Relaxed surfaces of ZrSc3GeAs3 (Pm-3m)

Miller indices refer to the conventional cell with roughly a = 5.5 Å. A slab's termination, or an adsorbate's site, needn't be the most stable one. Unless it was free, the lattice is the bulk crystal's, which may come from another functional.

A (100) slab (9 As, 3 Ge, 9 Sc and 3 Zr atoms), relaxed in r2SCAN with the first 8 atoms held:
24
Lattice="5.4737 0 0 0 5.4737 0 0 0 28.6842" pbc="T T F"
As 0 0 12.974
Sc 2.737 0 12.974
Sc 0 2.737 12.974
Ge 2.737 2.737 12.974
Zr 0 0 15.711
As 2.737 0 15.711
As 0 2.737 15.711
Sc 2.737 2.737 15.711
As 0 0 7.444
Ge 2.737 2.737 7.377
Sc 2.737 0 7.584
Sc 0 2.737 7.584
Zr 0 0 10.233
As 2.737 0 10.249
As 0 2.737 10.249
Sc 2.737 2.737 10.228
As 0 0 18.446
Ge 2.737 2.737 18.416
Sc 2.737 0 18.453
Sc 0 2.737 18.453
Zr 0 0 21.031
Sc 2.737 2.737 21.041
As 2.737 0 21.328
As 0 2.737 21.328
